Relaxed point defects in Li2HgSiO4 (Pmn21)

Each is one defect in a periodic cell, named by the atoms that it adds and removes. Nearby atoms may have rearranged, and its site needn't be the most stable one. Unless it was free, the lattice is the bulk crystal's, which may come from another functional.

Hg in place of one O atom (Hg9Li16O31Si8, charge -1, atomic moments summing to 0.8 μB), loosely relaxed in r2SCAN:
64
Lattice="6.5602 5.3109 -5.126 6.5602 -5.3109 -5.126 -6.5602 5.3109 -5.126" pbc="T T T"
O 6.571 3.928 -13.733
Li 4.871 3.519 -12.97
Li 8.233 3.503 -12.913
O 3.216 1.241 -11.288
O 3.088 6.592 -11.329
O 9.952 1.271 -11.244
O 5.385 3.138 -11.193
O 8.024 3.425 -11.009
O 1.292 3.561 -10.976
O 1.258 8.868 -10.956
O 6.604 0.654 -10.568
Li 8.34 1.592 -10.376
Li 4.812 1.588 -10.296
Si 6.609 3.564 -10.308
Hg 3.391 4.377 -10.293
Li 1.528 7.012 -10.3
Li 1.636 1.845 -10.226
Si -0.019 9.561 -10.182
O 6.549 -1.164 -8.651
O 6.546 3.556 -8.738
O -0.026 4.137 -8.689
O 8.538 1.718 -8.527
O -1.964 6.985 -8.457
O 4.559 1.673 -8.391
O -2.009 1.862 -8.405
O 1.91 6.98 -8.37
O 1.988 1.758 -8.348
O 9.9 -0.559 -8.116
O 3.241 -0.637 -8.032
O 3.295 4.702 -7.887
Li 4.93 -1.754 -7.782
Si 9.841 1.059 -7.798
Li 1.612 3.584 -7.794
Li 8.208 -1.69 -7.749
Si 3.258 0.982 -7.698
Hg 6.595 1.027 -7.747
Li 4.866 3.519 -7.749
Li 8.213 3.497 -7.74
Li -1.624 3.603 -7.733
Hg -0.047 6.329 -7.711
Si 3.277 6.333 -7.733
Hg -0.017 0.872 -7.531
O 3.33 1.129 -6.079
O 5.292 -1.779 -5.877
O 1.245 3.597 -5.845
O 5.25 3.579 -5.807
O -1.389 3.716 -5.797
O 6.521 0.601 -5.522
O 6.586 -4.716 -5.183
Si 6.572 -1.008 -5.181
Li 4.948 1.725 -5.214
Li 1.955 1.976 -5.193
Li -2.403 2.284 -5.187
Hg 3.263 4.403 -5.237
Li 4.975 -3.55 -5.12
Hg 3.397 -1.048 -5.097
Si -0.029 4.352 -5.134
Hg -3.471 4.577 -5.132
Hg -0.395 0.768 -4.871
O -2.172 1.888 -3.416
O 2.083 1.935 -3.356
O 3.158 -0.571 -2.924
Si 3.239 1.061 -2.67
Hg 0.039 0.879 -2.291

Si in place of one O atom (Hg8Li16O31Si9, charge +2), loosely relaxed in r2SCAN:
64
Lattice="6.5602 5.3109 -5.126 6.5602 -5.3109 -5.126 -6.5602 5.3109 -5.126" pbc="T T T"
O 6.507 4.034 -13.83
Li 4.833 3.633 -12.927
Li 8.15 3.608 -12.805
O 3.255 6.685 -11.284
O 9.733 1.091 -11.188
O 3.508 1.013 -11.075
O 1.048 8.755 -11.055
O 5.334 3.761 -10.965
O 7.889 3.735 -10.875
O 1.356 3.624 -10.84
O 6.576 0.615 -10.634
Li 1.804 1.802 -10.466
Hg 3.346 4.495 -10.437
Li 8.166 1.778 -10.332
Li 1.575 7.028 -10.304
Li 5.01 1.809 -10.217
Si 0.004 4.316 -10.229
Si 6.588 4.398 -10.161
O 2.216 1.749 -8.635
O -0.012 4.16 -8.601
O 6.522 4.222 -8.57
O 6.618 -1.139 -8.51
O 8.507 1.821 -8.452
O -2.061 1.871 -8.498
O 1.961 7.125 -8.371
O 4.713 1.767 -8.298
Li 1.783 3.548 -8.311
O -2.037 7.056 -8.348
Hg 0.025 0.932 -8.191
O 3.372 -0.629 -8.11
O 3.249 4.747 -8.146
O 9.827 -0.533 -8.034
Hg -0.024 6.417 -7.853
Si 3.366 1.005 -7.778
Si 9.82 1.081 -7.792
Li -1.669 3.601 -7.814
Li 8.177 3.614 -7.781
Li 4.948 -1.686 -7.709
Li 4.841 3.63 -7.73
Si 3.218 6.319 -7.676
Li 8.284 -1.67 -7.637
Hg 6.655 1.186 -7.595
Si -3.21 6.237 -7.555
Si 0.368 2.072 -6.206
O 3.225 1.081 -6.148
O 5.338 -1.833 -5.81
O -0.711 3.276 -5.75
O 4.933 3.602 -5.759
O 6.5 -4.777 -5.435
O 6.487 0.612 -5.423
Hg 2.667 4.029 -5.382
Li 4.811 -3.682 -5.244
Hg 3.392 -1.246 -5.196
O 0.112 0.826 -5.174
Li 4.837 1.725 -5.204
Si 6.327 4.211 -5.202
Li -1.978 1.891 -4.988
Hg -3.779 4.37 -5.035
Si 0.205 4.453 -4.937
Li 2.204 1.25 -4.665
O -2.036 1.817 -3.151
O 3.266 -0.633 -2.91
O 1.989 1.734 -2.888
Hg -0.082 1.14 -2.503

Si in place of one O atom (Hg8Li16O31Si9, charge +4), loosely relaxed in r2SCAN:
64
Lattice="6.5602 5.3109 -5.126 6.5602 -5.3109 -5.126 -6.5602 5.3109 -5.126" pbc="T T T"
O 6.696 4.049 -13.797
O 3.761 4.772 -13.029
Li 8.322 3.513 -12.946
Si 4.713 5.048 -11.685
O 3.209 1.205 -11.205
O 9.932 1.201 -11.18
O 3.661 6.284 -11.248
O 7.879 3.434 -11.017
O 1.325 8.785 -10.991
O 1.277 3.521 -10.922
O 5.118 3.701 -10.833
O 6.554 0.773 -10.543
Li 1.546 1.625 -10.279
Li 4.767 1.64 -10.294
Li 8.312 1.618 -10.295
Li 1.583 7.022 -10.277
Si 0.087 9.591 -10.281
Si 6.638 3.891 -10.19
Hg 2.661 4.065 -9.537
O -0.069 4.214 -8.685
O 6.639 4.167 -8.66
Li -1.618 8.692 -8.67
O 6.597 -1.078 -8.597
O 4.454 1.883 -8.388
O -1.961 1.956 -8.44
O -1.959 6.939 -8.384
O 2.082 6.966 -8.412
O 8.483 1.647 -8.305
O 1.832 1.714 -8.257
O 3.292 -0.565 -8.057
O 3.701 4.802 -7.984
Si 9.919 1.178 -7.855
Li 4.925 -1.603 -7.755
Li 8.214 -1.687 -7.718
Si 3.233 1.027 -7.68
Hg 6.382 1.028 -7.705
Li 8.23 3.568 -7.713
Li -1.675 3.706 -7.73
Hg 0.065 6.379 -7.719
Si 3.427 6.419 -7.672
Li 5.099 3.564 -7.646
Li 0.992 3.284 -7.543
Hg 0.175 0.73 -7.326
O 3.268 1.167 -6.055
O 5.254 -1.753 -5.89
O -1.299 3.741 -5.802
O 5.271 3.483 -5.655
O 1.259 3.661 -5.747
Hg 3.277 4.2 -5.569
O 6.578 -4.759 -5.537
O 6.597 0.611 -5.535
Li 5.02 -3.572 -5.159
Si 6.495 -0.985 -5.181
Li 4.943 1.59 -5.195
Hg -3.356 4.399 -5.163
Hg 3.382 -0.994 -5.078
Li 1.848 1.925 -5.097
Li -1.75 2.119 -5.063
Si -0.024 4.471 -5.078
O 2.011 1.831 -3.258
O -1.89 1.909 -3.239
O 3.171 -0.61 -2.908
Si 3.258 1 -2.569
Hg 0.052 1.234 -2.566

Si in place of one O atom (Hg8Li16O31Si9, charge +6), loosely relaxed in r2SCAN:
64
Lattice="6.5602 5.3109 -5.126 6.5602 -5.3109 -5.126 -6.5602 5.3109 -5.126" pbc="T T T"
O 6.674 4.081 -13.846
Li 5.022 3.438 -13.323
Li 8.317 3.54 -12.971
Si 3.395 6.41 -12.896
O 3.449 4.659 -12.808
O 9.959 1.132 -11.202
O 3.26 1.232 -11.221
Si 3.88 4.711 -11.215
O 3.688 6.349 -11.162
O 7.93 3.436 -11.078
O 1.228 3.478 -10.978
O 5.271 3.912 -11.026
O 1.401 8.772 -10.986
Li 1.562 1.589 -10.557
O 6.572 0.915 -10.495
Li 8.423 1.618 -10.281
Li 4.76 1.519 -10.229
Si 6.667 3.671 -10.198
Li 1.595 7.035 -10.242
Hg 2.509 3.886 -9.431
O 6.641 4.01 -8.683
O 0.076 4.144 -8.695
O 6.488 -0.986 -8.547
O -1.872 1.78 -8.406
O 4.509 1.894 -8.401
O -1.938 6.98 -8.38
O 2.056 6.954 -8.404
O 8.593 1.686 -8.286
O 1.943 1.958 -8.233
O 3.209 -0.489 -8.09
Hg 0.093 0.887 -8.144
O 3.636 4.748 -8.004
Li 8.122 -1.71 -7.84
Li -1.644 3.698 -7.772
Li 4.858 -1.582 -7.724
Si 3.273 1.092 -7.682
Li 5.093 3.56 -7.699
Li 8.293 3.565 -7.724
Hg 0.059 6.372 -7.718
Si 3.394 6.388 -7.686
Hg 6.458 1.13 -7.642
Li 0.887 3.317 -7.276
O 3.291 1.208 -6.058
O -1.18 3.817 -5.855
O 5.203 -1.739 -5.841
O 5.347 3.432 -5.788
O 6.587 -4.787 -5.602
O 1.351 3.804 -5.568
O 6.621 0.607 -5.482
Hg 3.411 4.144 -5.505
Li 4.981 -3.567 -5.281
Si 6.462 -0.984 -5.186
Li 4.968 1.636 -5.161
Si 6.669 4.238 -5.243
Hg -3.284 4.394 -5.178
Hg 3.297 -0.885 -5.118
Li 1.903 1.975 -5.082
Li -1.667 2.192 -5.055
Si 0.007 4.599 -5.014
O 2.003 1.761 -3.252
O -1.912 1.87 -3.254
O 3.257 -0.627 -2.905
Hg 0.026 1.173 -2.732
Si 3.298 0.985 -2.579

Si in place of one O atom (Hg8Li16O31Si9, charge -2), loosely relaxed in r2SCAN:
64
Lattice="6.5602 5.3109 -5.126 6.5602 -5.3109 -5.126 -6.5602 5.3109 -5.126" pbc="T T T"
O 6.545 4.291 -13.853
Li 8.126 3.576 -12.964
Li 4.967 3.567 -12.917
Si 3.392 6.299 -12.82
O 7.505 2.842 -11.32
O 3.181 1.199 -11.151
O 9.846 1.196 -11.239
O 3.326 6.451 -11.194
O 4.992 3.326 -10.987
O 1.33 8.918 -10.958
O 1.133 3.586 -10.931
O 6.435 0.563 -10.485
Li 1.643 7.061 -10.367
Li 4.788 1.548 -10.345
Li 1.517 1.766 -10.324
Si 6.457 3.559 -10.321
Hg 3.144 4.204 -10.261
Li 8.258 1.54 -10.241
O 6.552 3.239 -8.728
O 4.481 1.688 -8.573
O -0.003 4.244 -8.607
O 6.534 -1.19 -8.541
O 2.011 7.044 -8.501
O 8.674 1.697 -8.381
O 1.882 1.854 -8.436
O -1.857 1.734 -8.348
O -1.861 7.016 -8.333
O 3.352 4.752 -8.065
O 9.931 -0.621 -8.036
O 3.138 -0.521 -7.985
Si 3.193 1.13 -7.786
Hg 6.515 1.071 -7.755
Li 4.858 3.434 -7.756
Li 8.291 3.513 -7.784
Li -1.64 3.625 -7.751
Li 8.192 -1.675 -7.685
Li 1.613 3.626 -7.693
Si 3.298 6.38 -7.75
Li 4.849 -1.64 -7.629
Si -3.215 6.366 -7.649
Hg 0.094 6.37 -7.601
Hg -0.031 1.089 -7.249
O 3.43 1.566 -6.24
O 5.318 3.588 -5.87
O 6.524 -4.647 -5.707
O 5.053 -1.561 -5.658
O -1.282 3.513 -5.743
O 1.355 3.706 -5.722
O 6.562 0.681 -5.515
Li 4.907 -3.459 -5.193
Hg 2.972 -0.709 -5.211
Li 5 1.797 -5.167
Si 6.587 4.397 -5.212
Hg 3.435 4.461 -5.158
Si 6.452 -0.905 -5.1
Si 0.68 0.28 -5.088
Li -1.826 1.851 -5.056
Hg -3.261 4.369 -5.136
Li 2.187 2.184 -5.046
Si -0.014 4.291 -5.036
O -2.02 1.925 -3.197
O 2.221 1.996 -3.198
O 3.327 -0.567 -2.765
Hg 0.071 0.812 -2.808

Si in place of one O atom (Hg8Li16O31Si9, charge -4), loosely relaxed in r2SCAN:
64
Lattice="6.5602 5.3109 -5.126 6.5602 -5.3109 -5.126 -6.5602 5.3109 -5.126" pbc="T T T"
O 6.478 4.128 -13.757
Li 4.9 3.474 -12.861
Li 8.214 3.544 -12.896
O 9.841 1.25 -11.368
O 3.198 1.463 -11.395
O 3.41 6.821 -11.313
O 5.29 3.429 -10.9
O 7.863 3.529 -10.891
Hg 3.517 4.708 -10.481
Li 1.617 1.546 -10.397
O 1.372 3.559 -10.418
Li 4.786 1.648 -10.255
Li 8.212 1.718 -10.325
Li 1.619 7.132 -10.307
Si 6.551 4.171 -10.165
Si -0.088 4.219 -10.135
O 6.495 0.726 -9.954
O 2.227 1.372 -8.712
O 10.883 1.798 -8.682
Li 2.483 3.222 -8.663
O -0.542 3.932 -8.552
O 6.53 3.893 -8.559
O 2.214 7.222 -8.608
O 6.708 -1.282 -8.281
O 8.437 1.747 -8.327
O 3.488 4.809 -8.254
O 4.568 1.801 -8.144
Si 9.803 1.065 -7.764
Li -2.2 3.493 -7.769
Si 3.371 6.425 -7.849
Li 4.994 -1.77 -7.691
O 9.809 -0.572 -7.74
Hg -0.024 0.964 -7.727
O 3.43 -0.715 -7.601
Si 3.29 0.9 -7.62
Li 4.912 3.616 -7.615
Li 8.139 3.562 -7.635
Hg 6.525 1.164 -7.493
Hg 0.073 6.363 -7.486
Li 8.303 -1.826 -7.42
Si 0.513 3.417 -7.295
O 3.058 1.306 -6.055
O 7.439 3.353 -5.902
O 5.343 -1.893 -5.837
O -0.305 3.483 -5.776
O 4.891 3.732 -5.685
O 6.51 -4.771 -5.517
Li 4.879 -3.681 -5.299
O 6.454 0.503 -5.322
Hg 2.757 4.22 -5.271
Hg 3.336 -1.053 -5.216
O -0.094 0.472 -5.174
Li 1.462 1.554 -5.155
Li 4.762 1.816 -5.212
Li -1.46 1.885 -5.179
Hg -3.063 4.258 -5.143
Si 6.351 4.252 -5.131
Si 0.399 4.526 -4.655
O 4.414 1.844 -3.45
O -1.815 1.821 -3.284
O 1.836 1.829 -3.331
O 3.067 -0.5 -3.035
Si 3.195 1.13 -2.712
Hg 0.02 0.843 -2.606

Si in place of one O atom (Hg8Li16O31Si9, charge +3, atomic moments summing to 0.8 μB), loosely relaxed in r2SCAN:
64
Lattice="6.5602 5.3109 -5.126 6.5602 -5.3109 -5.126 -6.5602 5.3109 -5.126" pbc="T T T"
O 6.461 4.088 -13.811
Li 4.897 3.63 -12.774
Li 8.032 3.622 -12.845
Si 3.286 6.582 -12.791
O 3.381 4.954 -12.678
O 9.767 1.29 -11.314
O 3.409 7.194 -11.254
O 1.042 8.783 -11.035
O 5.262 3.464 -10.831
O 7.837 3.569 -10.844
O 1.335 3.671 -10.838
O 6.593 0.471 -10.622
Li 1.784 1.802 -10.596
Hg 3.362 4.659 -10.412
Li 8.162 1.645 -10.309
Li 1.503 7.073 -10.335
Li 4.958 1.622 -10.162
Si 6.507 4.17 -10.114
O 2.082 1.891 -8.736
O -0.079 4.198 -8.644
O 6.653 -1.167 -8.525
O 6.509 4.166 -8.512
O 1.932 7.197 -8.473
Hg -0.08 1.113 -8.377
O 8.476 1.788 -8.4
Li 1.739 3.717 -8.389
O 3.277 4.867 -8.227
O -1.994 7.088 -8.23
O 3.157 -0.561 -8.012
O 4.524 1.77 -8.011
Li -1.751 3.684 -7.974
Li 4.938 -1.554 -7.795
Si 3.105 1.052 -7.808
Si 3.228 6.461 -7.793
Hg 6.574 1.164 -7.656
Li 8.153 3.618 -7.73
Li 4.808 3.666 -7.681
Hg 0.034 6.352 -7.721
Li 8.33 -1.617 -7.586
Si -3.2 6.235 -7.543
Si 0.736 1.611 -6.278
O 2.361 1.32 -6.239
O 5.328 -1.788 -5.885
O -3.082 6.128 -5.926
O 0.084 3.03 -5.82
O 4.971 3.618 -5.734
O 6.46 -4.739 -5.475
O 6.436 0.659 -5.455
Li 4.837 -3.683 -5.368
Hg 3.33 -1.531 -5.409
O 0.036 0.552 -5.264
Hg 2.951 4.204 -5.179
Si 6.371 4.244 -5.185
Si 6.542 -0.945 -5.145
Li -1.604 1.876 -5.086
Hg -3.527 4.09 -5.109
Li 4.983 1.832 -4.989
Si 0.571 4.374 -4.91
Li 2.026 0.549 -4.343
O 4.434 -3.382 -3.503
O -2.017 1.94 -3.289
O 3.176 -0.546 -3.118
O 1.995 1.765 -2.836
Hg -0.105 1.246 -2.57

Si in place of one O atom (Hg8Li16O31Si9, charge +1, atomic moments summing to 0.6 μB), loosely relaxed in r2SCAN:
64
Lattice="6.5602 5.3109 -5.126 6.5602 -5.3109 -5.126 -6.5602 5.3109 -5.126" pbc="T T T"
O 6.471 3.912 -13.881
Li 4.819 3.592 -12.892
Li 8.132 3.614 -12.799
O 3.269 6.782 -11.289
O 9.755 1.232 -11.241
O 3.439 1.041 -11.057
O 5.316 3.721 -10.939
O 7.878 3.707 -10.861
O 1.374 3.618 -10.838
O 6.546 0.622 -10.647
Hg 3.35 4.562 -10.444
Li 1.758 1.8 -10.342
Li 8.16 1.774 -10.335
Li 1.576 7.051 -10.32
Li 4.983 1.786 -10.225
Si 0.023 4.313 -10.229
Si 6.576 4.377 -10.147
O 0.003 4.151 -8.602
O 6.504 4.173 -8.553
O 6.629 -1.142 -8.545
O 2.179 1.775 -8.51
O 8.437 1.785 -8.442
O 1.966 7.161 -8.417
O 4.689 1.759 -8.32
O -2.032 7.03 -8.32
Li 1.797 3.574 -8.242
O 3.262 4.803 -8.157
O 3.35 -0.635 -8.133
Hg -0.142 0.747 -8.133
O 9.866 -0.494 -7.936
Si 9.797 1.132 -7.792
Li -1.629 3.574 -7.781
Li 4.815 3.618 -7.761
Li 8.165 3.589 -7.791
Hg 0.002 6.39 -7.821
Li 4.966 -1.664 -7.729
Si 3.361 0.991 -7.75
Si 3.24 6.388 -7.718
Li 8.294 -1.666 -7.646
Hg 6.589 1.137 -7.598
Si -3.234 6.237 -7.543
Si 0.393 1.96 -6.25
O 3.338 1.005 -6.113
O 7.604 3.445 -5.966
O 5.354 -1.805 -5.829
O -0.599 3.267 -5.817
O 4.928 3.589 -5.809
O 6.482 -4.798 -5.442
O 6.525 0.616 -5.407
Hg 2.735 4.13 -5.374
Li 4.839 -3.643 -5.267
Li 4.867 1.71 -5.165
Si 6.319 4.188 -5.235
Hg 3.387 -1.265 -5.133
O 0.086 0.771 -5.108
Li -1.899 1.937 -5.035
Hg -3.779 4.356 -5.035
Si 0.297 4.453 -4.973
Li 2.216 1.38 -4.731
O 4.395 -3.366 -3.458
O -2.006 1.855 -3.205
O 1.99 1.738 -2.927
O 3.266 -0.65 -2.849
Hg -0.069 1.121 -2.524

Si in place of one O atom (Hg8Li16O31Si9, charge +5, atomic moments summing to 0.8 μB), loosely relaxed in r2SCAN:
64
Lattice="6.5602 5.3109 -5.126 6.5602 -5.3109 -5.126 -6.5602 5.3109 -5.126" pbc="T T T"
O 6.67 4.044 -13.768
O 3.734 4.747 -13.048
Li 8.335 3.512 -12.89
Si 4.741 5.022 -11.756
O 3.757 6.27 -11.27
O 3.204 1.205 -11.21
O 9.944 1.183 -11.17
O 7.901 3.455 -10.972
O 1.284 3.54 -10.944
O 1.322 8.778 -10.925
O 5.199 3.766 -10.834
O 6.556 0.819 -10.524
Li 4.74 1.598 -10.286
Li 8.355 1.603 -10.294
Li 1.558 1.66 -10.339
Si 0.068 9.603 -10.296
Li 1.576 7.014 -10.247
Si 6.661 3.712 -10.076
Hg 2.681 4.078 -9.57
O -0.059 4.198 -8.687
Li -1.667 8.65 -8.712
O 6.586 -1.064 -8.593
O 6.627 4.041 -8.565
O -1.937 1.937 -8.46
O 4.467 1.871 -8.396
O -1.961 6.91 -8.386
O 2.076 6.972 -8.386
O 8.504 1.658 -8.289
O 1.857 1.77 -8.311
O 3.255 -0.553 -8.043
O 3.689 4.791 -7.989
Si 9.927 1.163 -7.856
Li 8.22 -1.68 -7.731
Li 4.906 -1.588 -7.747
Si 3.224 1.046 -7.69
Hg 6.381 1.013 -7.671
Li 8.249 3.543 -7.654
Li -1.663 3.721 -7.724
Hg 0.061 6.356 -7.729
Si 3.421 6.403 -7.662
Hg 0.094 0.785 -7.64
Li 5.056 3.534 -7.61
Li 1.062 3.341 -7.547
O 3.245 1.202 -6.067
O 5.251 -1.734 -5.892
O -1.31 3.777 -5.798
O 1.24 3.68 -5.744
O 5.256 3.48 -5.614
Hg 3.255 4.205 -5.564
O 6.574 -4.748 -5.513
O 6.599 0.621 -5.516
Li 5.016 -3.549 -5.217
Si 6.503 -0.983 -5.183
Li 4.931 1.574 -5.203
Hg 3.397 -0.947 -5.071
Li 1.836 1.939 -5.101
Hg -3.353 4.427 -5.135
Si -0.033 4.503 -5.07
Li -1.781 2.162 -5.038
O 2.005 1.805 -3.259
O -1.895 1.905 -3.219
O 3.166 -0.634 -2.896
Si 3.255 0.975 -2.566
Hg 0.046 1.25 -2.63

Si in place of one O atom (Hg8Li16O31Si9, charge -1, atomic moments summing to 0.6 μB), loosely relaxed in r2SCAN:
64
Lattice="6.5602 5.3109 -5.126 6.5602 -5.3109 -5.126 -6.5602 5.3109 -5.126" pbc="T T T"
O 6.538 4.209 -13.727
Li 8.158 3.565 -12.966
Li 4.971 3.608 -12.842
Si 3.386 6.249 -12.742
O 3.004 1.464 -11.406
O 9.852 1.229 -11.223
O 7.583 2.986 -11.233
O 3.256 6.43 -11.128
O 1.144 3.567 -10.973
O 5.101 3.605 -10.907
O 1.292 8.934 -10.895
O 6.343 0.636 -10.552
Li 4.699 1.722 -10.503
Li 1.433 1.773 -10.267
Li 1.601 7.062 -10.337
Li 8.258 1.564 -10.241
Si 6.557 3.649 -10.209
Hg 3.092 4.217 -10.226
Si -0.008 9.669 -10.2
O 4.437 1.734 -8.703
O -0.037 4.248 -8.667
O 6.58 -1.157 -8.621
O 6.572 3.285 -8.64
O 1.956 7.012 -8.454
O 8.719 1.674 -8.381
O 1.838 1.811 -8.369
O -1.928 7.075 -8.396
O -1.774 1.599 -8.163
O 3.184 -0.561 -8.148
O 9.859 -0.689 -7.957
O 3.345 4.736 -8.028
Si 3.211 1.074 -7.884
Hg 6.478 1.066 -7.812
Li 1.578 3.663 -7.778
Li 8.163 -1.764 -7.733
Li 4.88 -1.676 -7.723
Li 4.813 3.408 -7.716
Li -1.58 3.536 -7.736
Li 8.3 3.459 -7.699
Si 3.268 6.361 -7.731
Hg 0.043 6.4 -7.635
Hg 0.079 1.062 -6.876
O 3.532 1.377 -6.326
O 5.114 -1.671 -5.752
O -1.266 3.52 -5.776
O 5.284 3.58 -5.797
O 1.367 3.86 -5.827
O 6.544 0.657 -5.581
O 6.438 -4.667 -5.482
Li 2.298 2.354 -5.517
Hg -3.265 4.452 -5.267
Hg 3.104 -0.901 -5.241
Si 6.454 -0.927 -5.16
Li 5.002 1.768 -5.204
Li -1.885 1.887 -5.056
Si -0.021 4.356 -5.114
Hg 3.47 4.582 -5.058
Li 4.938 -3.49 -5.04
Si 1.101 0.439 -4.601
O 2.158 1.62 -3.778
O -2.069 1.898 -3.226
O 3.372 -0.611 -2.666
Si 3.318 1.013 -2.676
Hg -0.123 0.698 -2.552

Si in place of one O atom (Hg8Li16O31Si9, charge -3, atomic moments summing to 0.7 μB), loosely relaxed in r2SCAN:
64
Lattice="6.5602 5.3109 -5.126 6.5602 -5.3109 -5.126 -6.5602 5.3109 -5.126" pbc="T T T"
O 6.52 4.18 -13.754
O 4.457 6.946 -13.693
Li 4.912 3.516 -12.896
Li 8.245 3.604 -12.908
O 3.224 1.441 -11.363
O 9.842 1.224 -11.328
O 3.385 6.695 -11.25
O 5.314 3.433 -10.952
O 7.875 3.519 -10.919
Li 1.637 1.53 -10.384
O 1.326 3.532 -10.376
Hg 3.502 4.57 -10.447
Li 8.265 1.749 -10.283
Li 1.639 7.115 -10.287
Li 4.812 1.669 -10.23
Si 6.567 4.202 -10.226
O 6.548 0.764 -9.981
O 2.235 1.382 -8.671
Li 2.342 3.231 -8.623
O -0.7 3.946 -8.61
O 6.52 3.988 -8.609
O -2.024 7.09 -8.492
O 2.149 7.202 -8.527
O 6.684 -1.279 -8.299
O 8.54 1.782 -8.326
O 4.614 1.799 -8.181
O 3.408 4.773 -8.211
O 9.767 -0.646 -7.752
Li -2.313 3.413 -7.829
Si 3.345 6.391 -7.809
Li 4.967 -1.799 -7.724
Si 9.824 0.98 -7.714
Hg 0.088 1.106 -7.735
O 3.451 -0.7 -7.607
Si 3.348 0.915 -7.619
Li 4.907 3.635 -7.612
Li 8.111 3.607 -7.645
Hg 6.592 1.217 -7.505
Hg 0.124 6.294 -7.503
Li 8.274 -1.832 -7.429
Si 0.367 3.703 -7.306
O 3.129 1.331 -6.054
O 5.312 -1.937 -5.879
O 7.388 3.303 -5.919
O -0.415 3.556 -5.789
O 6.54 -4.772 -5.552
O 4.874 3.745 -5.635
O 6.435 0.485 -5.352
Li 4.886 -3.717 -5.268
O -0.055 0.505 -5.32
Hg 2.735 4.195 -5.256
Hg 3.333 -1.007 -5.234
Li 1.523 1.585 -5.165
Li 4.817 1.815 -5.174
Li -1.5 1.858 -5.178
Hg -3.149 4.227 -5.152
Si 6.354 4.264 -5.13
Si 6.415 -1.11 -5.049
Si 0.372 4.539 -4.665
O -1.852 1.764 -3.301
O 1.91 1.851 -3.337
O 3.054 -0.498 -3.041
Si 3.239 1.117 -2.682
Hg 0.048 0.923 -2.631

Si in place of one Li atom (Hg8Li15O32Si9, charge +3), loosely relaxed in r2SCAN:
64
Lattice="6.5602 5.3109 -5.126 6.5602 -5.3109 -5.126 -6.5602 5.3109 -5.126" pbc="T T T"
O 6.549 4.174 -13.75
Li 8.165 3.58 -12.858
Li 4.941 3.617 -12.817
O 3.237 1.236 -11.326
O 9.861 1.229 -11.212
O 3.25 6.448 -11.198
O 7.883 3.53 -10.895
O 1.309 3.552 -10.924
O 5.311 3.78 -10.891
O 1.356 8.855 -10.898
O 6.674 0.467 -10.65
Li 8.16 1.66 -10.301
Li 1.684 1.753 -10.348
Li 4.927 1.772 -10.318
Hg 3.252 4.29 -10.257
Li 1.634 7.023 -10.293
Si 0.011 4.299 -10.247
Si 6.665 4.353 -10.205
Si 0.054 9.586 -10.247
O 6.54 -1.234 -8.596
O -0.003 4.104 -8.623
O 6.618 4.236 -8.593
O -2.043 1.749 -8.378
O 1.949 1.786 -8.376
O 8.509 1.76 -8.374
O -1.968 7.108 -8.423
O 1.946 7.073 -8.361
O 4.545 1.751 -8.262
O 9.777 -0.622 -8.063
O 3.24 -0.588 -7.953
Hg -0.057 1.153 -7.998
O 3.273 4.704 -7.982
Li 1.657 3.622 -7.773
Hg -0.021 6.321 -7.772
Li 4.888 -1.72 -7.733
Li 8.176 -1.7 -7.694
Si 3.212 1.012 -7.703
Hg 6.572 0.999 -7.713
Si 9.783 0.992 -7.685
Li -1.661 3.599 -7.725
Li 4.93 3.581 -7.745
Li 8.232 3.589 -7.703
Si 3.243 6.327 -7.718
O 3.008 1.275 -6.012
O 5.3 -1.805 -5.813
O -1.313 3.514 -5.796
O 5.322 3.545 -5.839
O 1.28 3.235 -5.624
O 6.625 -4.713 -5.465
O 6.531 0.592 -5.471
O 0.387 0.716 -5.421
Li 4.961 -3.583 -5.174
Hg 3.33 -1.373 -5.177
Li -1.753 1.75 -5.2
Li 4.999 1.752 -5.18
Hg -3.267 4.322 -5.159
Si 1.677 1.709 -5.15
Si -0.036 4.223 -5.078
Hg 3.521 4.527 -5.088
O 2.018 1.696 -3.539
O -2.03 1.773 -3.306
O 3.297 -0.614 -2.991
Si 3.333 0.976 -2.672
Hg -0.238 0.953 -2.431

Si in place of one Hg atom (Hg7Li16O32Si9, charge +2), loosely relaxed in r2SCAN:
64
Lattice="6.5602 5.3109 -5.126 6.5602 -5.3109 -5.126 -6.5602 5.3109 -5.126" pbc="T T T"
O 6.484 4.155 -13.728
Li 4.951 3.516 -12.873
Li 8.185 3.585 -12.879
O 3.281 6.33 -11.356
O 3.281 1.181 -11.142
O 1.281 3.559 -10.968
O 5.283 3.558 -10.968
O 0.96 8.776 -10.957
O 7.877 3.582 -10.926
O 6.645 0.621 -10.605
Hg 3.281 4.146 -10.384
Li 1.587 1.71 -10.276
Li 4.975 1.71 -10.275
Li 8.115 1.804 -10.312
Si 6.565 4.322 -10.264
Li 1.607 7.017 -10.303
O 6.638 -1.157 -8.602
O 9.84 -0.43 -8.642
O 0.057 4.133 -8.646
O 6.504 4.134 -8.645
O 1.977 1.729 -8.355
O 4.586 1.729 -8.355
O -1.957 1.847 -8.43
O 8.519 1.849 -8.43
O -2.002 7.027 -8.344
O 3.281 -0.655 -8.176
O 1.996 7.023 -8.233
O 3.281 4.618 -8.105
Li 4.937 -1.725 -7.753
Si 9.841 1.107 -7.85
Li 1.696 3.55 -7.803
Li 4.866 3.551 -7.8
Hg -0.031 6.314 -7.761
Li 8.175 -1.792 -7.748
Si 3.281 0.945 -7.736
Hg -0.013 1.042 -7.684
Hg 6.576 1.043 -7.685
Li -1.534 3.595 -7.699
Li 8.095 3.597 -7.699
Si 3.281 6.185 -7.704
Si -3.279 6.28 -7.637
O 3.282 1.048 -6.107
O 3.28 6.072 -5.972
O 5.246 -1.729 -5.801
O -0.958 3.465 -5.831
O 6.479 -4.689 -5.478
O 0.028 0.626 -5.457
O 6.534 0.626 -5.457
O 1.831 3.863 -5.528
O 4.731 3.866 -5.529
Hg -3.281 4.303 -5.252
Li 5.009 -3.505 -5.184
Li -1.606 1.707 -5.178
Li 1.74 1.687 -5.152
Li 4.824 1.686 -5.152
Si 3.28 4.611 -5.159
Hg 3.281 -1.051 -5.072
Si 6.558 -0.988 -5.14
Si 0.178 4.358 -5.077
Si 6.385 4.358 -5.077
O 2.004 1.716 -3.218
O -1.994 1.713 -3.105
O 3.28 -0.662 -2.761
Hg 0.033 1.007 -2.636
